Relaxed structures from a DFT study of AsH3 adsorbed on bare NiAl(110)

They can include metastable forms and reference structures, such as a clean host or a free molecule. Learned potentials proposed many of the starting structures, and made any amorphous part.

A slab (Al32AsH3Ni32), relaxed in r2SCAN+rVV10 with the first 32 atoms held:
68
Lattice="11.4299 0 0 -5.7149 8.0822 0 0 0 23" pbc="T T F"
Al 1.429 0 5
Al 4.286 0 5
Al 7.144 0 5
Al 10.001 0 5
Ni 0 2.021 5
Ni 2.857 2.021 5
Ni 5.715 2.021 5
Ni 8.572 2.021 5
Al -1.429 4.041 5
Al 1.429 4.041 5
Al 4.286 4.041 5
Al 7.144 4.041 5
Ni -2.857 6.062 5
Ni 0 6.062 5
Ni 2.857 6.062 5
Ni 5.715 6.062 5
Ni 0 0 7.021
Ni 2.857 0 7.021
Ni 5.715 0 7.021
Ni 8.572 0 7.021
Al -1.429 2.021 7.021
Al 1.429 2.021 7.021
Al 4.286 2.021 7.021
Al 7.144 2.021 7.021
Ni -2.857 4.041 7.021
Ni 0 4.041 7.021
Ni 2.857 4.041 7.021
Ni 5.715 4.041 7.021
Al -4.286 6.062 7.021
Al -1.429 6.062 7.021
Al 1.429 6.062 7.021
Al 4.286 6.062 7.021
Al 1.432 0.001 9.035
Al 7.14 0.001 9.035
Ni -0.01 2.021 9.036
Ni 2.858 2.021 9.011
Ni 5.714 2.02 9.011
Ni 8.583 2.02 9.036
Al -1.43 4.047 9.044
Al 1.433 4.04 9.034
Al 4.287 4.042 9.043
Al 7.139 4.04 9.034
Ni -2.861 6.063 9.013
Ni 0.002 6.063 9.01
Ni 2.857 6.06 9.01
Ni 5.718 6.059 9.012
Al -1.43 8.081 9.042
Al 4.287 8.076 9.041
Ni 0.013 4.043 10.935
Ni 2.857 4.045 10.947
Ni 5.716 4.045 10.947
Ni 8.558 4.043 10.934
Ni -5.706 8.08 10.934
Ni -2.858 8.079 10.946
Ni 0 8.079 10.947
Ni 2.85 8.08 10.934
Al 1.444 2.019 11.124
Al 4.286 2.021 11.133
Al 7.129 2.022 11.124
Al -4.286 6.063 11.145
Al -1.431 6.057 11.136
Al 1.429 6.063 11.139
Al 4.288 6.066 11.139
Al -1.429 2.024 11.214
As 10.006 1.984 13.902
H -0.286 1.297 14.618
H 8.884 1.284 14.631
H -1.429 3.249 14.729

A slab (Al32AsH3Ni32), relaxed in r2SCAN+rVV10 with the first 32 atoms held:
68
Lattice="11.4299 0 0 -5.7149 8.0822 0 0 0 23" pbc="T T F"
Al 1.429 0 5
Al 4.286 0 5
Al 7.144 0 5
Al 10.001 0 5
Ni 0 2.021 5
Ni 2.857 2.021 5
Ni 5.715 2.021 5
Ni 8.572 2.021 5
Al -1.429 4.041 5
Al 1.429 4.041 5
Al 4.286 4.041 5
Al 7.144 4.041 5
Ni -2.857 6.062 5
Ni 0 6.062 5
Ni 2.857 6.062 5
Ni 5.715 6.062 5
Ni 0 0 7.021
Ni 2.857 0 7.021
Ni 5.715 0 7.021
Ni 8.572 0 7.021
Al -1.429 2.021 7.021
Al 1.429 2.021 7.021
Al 4.286 2.021 7.021
Al 7.144 2.021 7.021
Ni -2.857 4.041 7.021
Ni 0 4.041 7.021
Ni 2.857 4.041 7.021
Ni 5.715 4.041 7.021
Al -4.286 6.062 7.021
Al -1.429 6.062 7.021
Al 1.429 6.062 7.021
Al 4.286 6.062 7.021
Al 1.416 0.01 9.017
Al 7.158 0.013 9.018
Al 10 0.008 9.039
Ni 0 2.034 9.014
Ni 8.577 2.035 9.01
Al 4.286 4.048 9.02
Al -1.428 4.063 9.02
Al 1.423 4.055 9.019
Al 7.151 4.055 9.018
Ni 2.858 6.067 9.026
Ni 5.708 6.068 9.019
Al 4.287 0.015 9.104
Ni 2.857 2.016 9.055
Ni 5.714 2.016 9.055
Ni -2.861 6.107 9.064
Ni 0.01 6.107 9.063
Ni -0.017 4.048 10.935
Ni 2.868 4.044 10.923
Ni 5.71 4.042 10.925
Ni -2.844 4.054 10.94
Ni 0 0.004 10.975
Ni 8.575 0.009 10.978
Al -1.427 2.038 11.126
Al 1.401 2.089 11.106
Al 4.283 2.052 11.146
Al 7.177 2.089 11.099
Al 1.463 5.996 11.131
Al 7.107 6.002 11.124
Al -1.422 6.051 11.106
Al 4.285 6.064 11.14
Ni 0.166 8.044 11.084
Ni -3.022 8.057 11.078
H 1.295 0.296 11.954
H 7.274 0.314 11.954
As 4.284 0.136 12.885
H 4.315 1.735 13.057

A slab (Al32AsH3Ni32), relaxed in rev-vdW-DF2 with the first 32 atoms held:
68
Lattice="11.5225 0 0 -5.7612 8.1476 0 0 0 23.1863" pbc="T T F"
Al 1.441 0 5.04
Al 4.321 0 5.04
Al 7.202 0 5.04
Al 10.082 0 5.04
Ni 0 2.037 5.04
Ni 2.88 2.037 5.04
Ni 5.761 2.037 5.04
Ni 8.641 2.037 5.04
Al -1.441 4.074 5.04
Al 1.441 4.074 5.04
Al 4.321 4.074 5.04
Al 7.202 4.074 5.04
Ni -2.88 6.111 5.04
Ni 0 6.111 5.04
Ni 2.88 6.111 5.04
Ni 5.761 6.111 5.04
Ni 0 0 7.078
Ni 2.88 0 7.078
Ni 5.761 0 7.078
Ni 8.641 0 7.078
Al -1.441 2.037 7.078
Al 1.441 2.037 7.078
Al 4.321 2.037 7.078
Al 7.202 2.037 7.078
Ni -2.88 4.074 7.078
Ni 0 4.074 7.078
Ni 2.88 4.074 7.078
Ni 5.761 4.074 7.078
Al -4.321 6.111 7.078
Al -1.441 6.111 7.078
Al 1.441 6.111 7.078
Al 4.321 6.111 7.078
Al 1.442 0.003 9.109
Al 4.324 0.005 9.11
Ni -0.01 2.043 9.069
Ni 5.772 2.042 9.075
Ni 8.638 2.029 9.087
Ni 2.883 2.055 9.119
Al -1.45 4.074 9.11
Al 7.212 4.074 9.108
Ni -2.878 6.118 9.088
Ni -0.012 6.105 9.072
Ni 2.88 6.093 9.119
Ni 5.77 6.106 9.071
Al 1.437 8.144 9.109
Al 4.319 8.145 9.109
Al 1.455 4.075 9.154
Al 4.307 4.073 9.155
Ni 0 0 11.037
Ni 2.881 0.007 11.037
Ni 5.762 0 11.039
Ni -2.881 4.074 11.047
Ni -0.042 4.069 11.033
Ni 5.808 4.078 11.031
Ni 2.88 8.14 11.037
Al 1.406 2.012 11.18
Al 4.359 2.012 11.193
Al 10.073 2.029 11.246
Al -4.311 6.119 11.245
Al 1.4 6.136 11.185
Al 4.354 6.135 11.188
Al 7.204 2.028 11.253
Ni 2.882 4.073 11.25
Al -1.442 6.118 11.253
As 2.844 4.077 13.589
H 2.19 5.235 14.347
H 2.132 2.959 14.353
H 4.141 4.041 14.399

A slab (Al32AsH3Ni32), relaxed in vdW-DF2 with the first 32 atoms held:
68
Lattice="11.7522 0 0 -5.8761 8.3101 0 0 0 23.6486" pbc="T T F"
Al 1.469 0 5.141
Al 4.407 0 5.141
Al 7.346 0 5.141
Al 10.283 0 5.141
Ni 0 2.078 5.141
Ni 2.938 2.078 5.141
Ni 5.876 2.078 5.141
Ni 8.814 2.078 5.141
Al -1.469 4.155 5.141
Al 1.469 4.155 5.141
Al 4.407 4.155 5.141
Al 7.346 4.155 5.141
Ni -2.938 6.233 5.141
Ni 0 6.233 5.141
Ni 2.938 6.233 5.141
Ni 5.876 6.233 5.141
Ni 0 0 7.219
Ni 2.938 0 7.219
Ni 5.876 0 7.219
Ni 8.814 0 7.219
Al -1.469 2.078 7.219
Al 1.469 2.078 7.219
Al 4.407 2.078 7.219
Al 7.346 2.078 7.219
Ni -2.938 4.155 7.219
Ni 0 4.155 7.219
Ni 2.938 4.155 7.219
Ni 5.876 4.155 7.219
Al -4.407 6.233 7.219
Al -1.469 6.233 7.219
Al 1.469 6.233 7.219
Al 4.407 6.233 7.219
Ni -0.002 2.088 9.238
Ni 5.879 2.085 9.242
Ni -0.005 6.225 9.239
Ni 5.878 6.225 9.238
Al 1.469 0 9.3
Al 4.411 0.001 9.303
Al 7.341 0.001 9.301
Al 10.284 0.002 9.301
Ni 2.94 2.09 9.277
Ni 8.811 2.073 9.255
Al -1.477 4.156 9.302
Al 7.353 4.155 9.301
Ni -2.935 6.238 9.255
Ni 2.938 6.221 9.28
Al 1.496 4.157 9.368
Al 4.381 4.155 9.367
Ni 0.001 0.003 11.274
Ni 2.937 0.008 11.273
Ni 5.877 0.002 11.275
Ni -2.939 4.157 11.283
Ni -0.047 4.152 11.272
Ni 5.925 4.161 11.27
Ni 2.937 8.305 11.272
Al 1.435 2.055 11.407
Al 4.448 2.054 11.42
Al 1.426 6.259 11.413
Al 4.444 6.261 11.415
Al 7.347 2.071 11.486
Al 10.272 2.071 11.478
Ni 2.945 4.158 11.546
Al -4.396 6.243 11.477
Al -1.472 6.242 11.485
As 2.922 4.161 14.052
H 2.121 3.11 14.834
H 2.381 5.366 14.838
H 4.215 4.014 14.869

A slab (Al32AsH3Ni32), relaxed in RPBE with the first 32 atoms held:
68
Lattice="11.6665 0 0 -5.8332 8.2494 0 0 0 23.4761" pbc="T T F"
Al 1.459 0 5.104
Al 4.375 0 5.104
Al 7.292 0 5.104
Al 10.208 0 5.104
Ni 0 2.063 5.104
Ni 2.916 2.063 5.104
Ni 5.833 2.063 5.104
Ni 8.749 2.063 5.104
Al -1.459 4.125 5.104
Al 1.459 4.125 5.104
Al 4.375 4.125 5.104
Al 7.292 4.125 5.104
Ni -2.916 6.188 5.104
Ni 0 6.188 5.104
Ni 2.916 6.188 5.104
Ni 5.833 6.188 5.104
Ni 0 0 7.166
Ni 2.916 0 7.166
Ni 5.833 0 7.166
Ni 8.749 0 7.166
Al -1.459 2.063 7.166
Al 1.459 2.063 7.166
Al 4.375 2.063 7.166
Al 7.292 2.063 7.166
Ni -2.916 4.125 7.166
Ni 0 4.125 7.166
Ni 2.916 4.125 7.166
Ni 5.833 4.125 7.166
Al -4.375 6.188 7.166
Al -1.459 6.188 7.166
Al 1.459 6.188 7.166
Al 4.375 6.188 7.166
Al 1.458 0.003 9.227
Al 4.379 0.004 9.228
Ni -0.007 2.07 9.181
Ni 2.918 2.078 9.225
Ni 5.842 2.069 9.185
Ni 8.747 2.054 9.195
Al -1.468 4.125 9.228
Al 7.301 4.125 9.227
Ni -2.914 6.195 9.195
Ni -0.009 6.18 9.183
Ni 2.916 6.172 9.226
Ni 5.839 6.18 9.181
Al 1.454 8.246 9.228
Al 4.375 8.246 9.228
Al 1.476 4.125 9.279
Al 4.358 4.124 9.28
Ni 0 0 11.189
Ni 2.916 0.009 11.186
Ni 5.834 0 11.19
Ni -2.917 4.125 11.197
Ni -0.046 4.121 11.182
Ni 5.883 4.129 11.181
Ni 2.916 8.239 11.185
Al 1.425 2.04 11.307
Al 4.413 2.04 11.317
Al 1.419 6.208 11.313
Al 4.407 6.208 11.314
Al 7.296 2.053 11.37
Al 10.197 2.053 11.362
Ni 2.918 4.122 11.434
Al -4.364 6.197 11.361
Al -1.462 6.196 11.369
As 2.892 4.122 13.809
H 2.041 3.116 14.585
H 4.174 3.912 14.616
H 2.413 5.355 14.578

A slab (Al32AsH3Ni32), relaxed in rev-vdW-DF2 with the first 32 atoms held:
68
Lattice="11.5225 0 0 -5.7612 8.1476 0 0 0 23.1863" pbc="T T F"
Al 1.441 0 5.04
Al 4.321 0 5.04
Al 7.202 0 5.04
Al 10.082 0 5.04
Ni 0 2.037 5.04
Ni 2.88 2.037 5.04
Ni 5.761 2.037 5.04
Ni 8.641 2.037 5.04
Al -1.441 4.074 5.04
Al 1.441 4.074 5.04
Al 4.321 4.074 5.04
Al 7.202 4.074 5.04
Ni -2.88 6.111 5.04
Ni 0 6.111 5.04
Ni 2.88 6.111 5.04
Ni 5.761 6.111 5.04
Ni 0 0 7.078
Ni 2.88 0 7.078
Ni 5.761 0 7.078
Ni 8.641 0 7.078
Al -1.441 2.037 7.078
Al 1.441 2.037 7.078
Al 4.321 2.037 7.078
Al 7.202 2.037 7.078
Ni -2.88 4.074 7.078
Ni 0 4.074 7.078
Ni 2.88 4.074 7.078
Ni 5.761 4.074 7.078
Al -4.321 6.111 7.078
Al -1.441 6.111 7.078
Al 1.441 6.111 7.078
Al 4.321 6.111 7.078
Al 1.479 0.007 9.079
Al 4.321 0 9.099
Ni 5.759 2.049 9.083
Ni 2.893 2.063 9.075
Al -1.449 4.057 9.082
Al 1.44 4.074 9.085
Al 4.33 4.091 9.082
Al 7.202 4.074 9.085
Ni -2.878 6.099 9.083
Ni -0.013 6.085 9.075
Al 1.402 8.142 9.079
Al 10.082 0 9.22
Ni -0.007 2.008 9.158
Ni 8.642 1.994 9.161
Ni 2.888 6.141 9.159
Ni 5.761 6.154 9.161
Ni -2.859 4.057 11.014
Ni -0.027 4.056 11.018
Ni 2.908 4.093 11.018
Ni 5.74 4.092 11.014
Ni 5.694 0.007 11.078
Ni -2.814 8.142 11.078
Ni 8.271 0.008 11.18
Al 1.51 2.136 11.192
Al 4.329 2.065 11.235
Al 7.133 2.131 11.212
Al -4.252 6.017 11.212
Al 1.371 6.012 11.192
Al -1.449 6.084 11.235
Ni -5.39 8.141 11.18
Al -1.454 2.075 11.262
Al 4.335 6.073 11.262
H 1.676 0.373 12.113
H 1.204 7.775 12.113
As 10.082 0 12.671
H 10.082 0 14.197

A slab (Al32AsH3Ni32), relaxed in vdW-DF2 with the first 32 atoms held:
68
Lattice="11.7522 0 0 -5.8761 8.3101 0 0 0 23.6486" pbc="T T F"
Al 1.469 0 5.141
Al 4.407 0 5.141
Al 7.346 0 5.141
Al 10.283 0 5.141
Ni 0 2.078 5.141
Ni 2.938 2.078 5.141
Ni 5.876 2.078 5.141
Ni 8.814 2.078 5.141
Al -1.469 4.155 5.141
Al 1.469 4.155 5.141
Al 4.407 4.155 5.141
Al 7.346 4.155 5.141
Ni -2.938 6.233 5.141
Ni 0 6.233 5.141
Ni 2.938 6.233 5.141
Ni 5.876 6.233 5.141
Ni 0 0 7.219
Ni 2.938 0 7.219
Ni 5.876 0 7.219
Ni 8.814 0 7.219
Al -1.469 2.078 7.219
Al 1.469 2.078 7.219
Al 4.407 2.078 7.219
Al 7.346 2.078 7.219
Ni -2.938 4.155 7.219
Ni 0 4.155 7.219
Ni 2.938 4.155 7.219
Ni 5.876 4.155 7.219
Al -4.407 6.233 7.219
Al -1.469 6.233 7.219
Al 1.469 6.233 7.219
Al 4.407 6.233 7.219
Ni 2.949 2.112 9.248
Ni 5.877 2.091 9.25
Ni -2.939 6.22 9.25
Ni -0.011 6.199 9.248
Al 1.517 0.01 9.265
Al 4.407 0 9.289
Ni -0.013 2.042 9.35
Ni 8.818 2.021 9.346
Al -1.482 4.136 9.264
Al 1.469 4.155 9.268
Al 4.42 4.175 9.264
Al 7.345 4.155 9.269
Ni 2.951 6.268 9.349
Ni 5.872 6.289 9.346
Al 1.421 8.3 9.265
Al 10.283 0 9.417
Ni -2.916 4.133 11.246
Ni 5.854 4.178 11.246
Ni 5.777 0.015 11.327
Ni -0.038 4.134 11.253
Ni 2.976 4.177 11.253
Ni -2.838 8.296 11.327
Ni 8.391 0.02 11.421
Al 1.546 2.202 11.411
Al 7.263 2.187 11.435
Al -4.325 6.124 11.435
Al 1.392 6.109 11.411
Ni -5.452 8.292 11.42
Al -1.495 2.124 11.509
Al 4.421 2.115 11.466
Al -1.483 6.196 11.466
Al 4.433 6.186 11.508
H 1.729 0.529 12.326
H 1.209 7.783 12.325
As 10.284 0 12.935
H 10.287 0.001 14.471

A slab (Al32AsH3Ni32), relaxed in RPBE with the first 32 atoms held:
68
Lattice="11.6665 0 0 -5.8332 8.2494 0 0 0 23.4761" pbc="T T F"
Al 1.459 0 5.104
Al 4.375 0 5.104
Al 7.292 0 5.104
Al 10.208 0 5.104
Ni 0 2.063 5.104
Ni 2.916 2.063 5.104
Ni 5.833 2.063 5.104
Ni 8.749 2.063 5.104
Al -1.459 4.125 5.104
Al 1.459 4.125 5.104
Al 4.375 4.125 5.104
Al 7.292 4.125 5.104
Ni -2.916 6.188 5.104
Ni 0 6.188 5.104
Ni 2.916 6.188 5.104
Ni 5.833 6.188 5.104
Ni 0 0 7.166
Ni 2.916 0 7.166
Ni 5.833 0 7.166
Ni 8.749 0 7.166
Al -1.459 2.063 7.166
Al 1.459 2.063 7.166
Al 4.375 2.063 7.166
Al 7.292 2.063 7.166
Ni -2.916 4.125 7.166
Ni 0 4.125 7.166
Ni 2.916 4.125 7.166
Ni 5.833 4.125 7.166
Al -4.375 6.188 7.166
Al -1.459 6.188 7.166
Al 1.459 6.188 7.166
Al 4.375 6.188 7.166
Al 1.497 0.006 9.197
Al 4.375 0 9.219
Ni 2.929 2.089 9.184
Ni 5.83 2.075 9.191
Al -1.467 4.107 9.201
Al 1.459 4.125 9.205
Al 4.383 4.143 9.2
Al 7.292 4.125 9.204
Ni -2.913 6.175 9.191
Ni -0.013 6.162 9.184
Al 1.419 8.243 9.197
Al 10.208 0 9.334
Ni -0.007 2.033 9.271
Ni 8.75 2.019 9.271
Ni 2.923 6.217 9.27
Ni 5.833 6.231 9.271
Ni 5.772 0.006 11.228
Ni -2.893 4.102 11.164
Ni -0.028 4.101 11.168
Ni 2.945 4.15 11.168
Ni 5.81 4.149 11.164
Ni -2.855 8.244 11.228
Ni 8.372 0.004 11.337
Al 4.383 2.092 11.35
Al 1.535 2.158 11.316
Al 7.217 2.154 11.332
Al -4.301 6.096 11.332
Al 1.381 6.092 11.316
Al -1.467 6.159 11.35
Ni -5.455 8.244 11.337
Al -1.473 2.085 11.391
Al 4.39 6.167 11.39
H 1.693 0.396 12.262
H 1.223 7.854 12.262
As 10.208 0.002 12.827
H 10.209 0 14.355
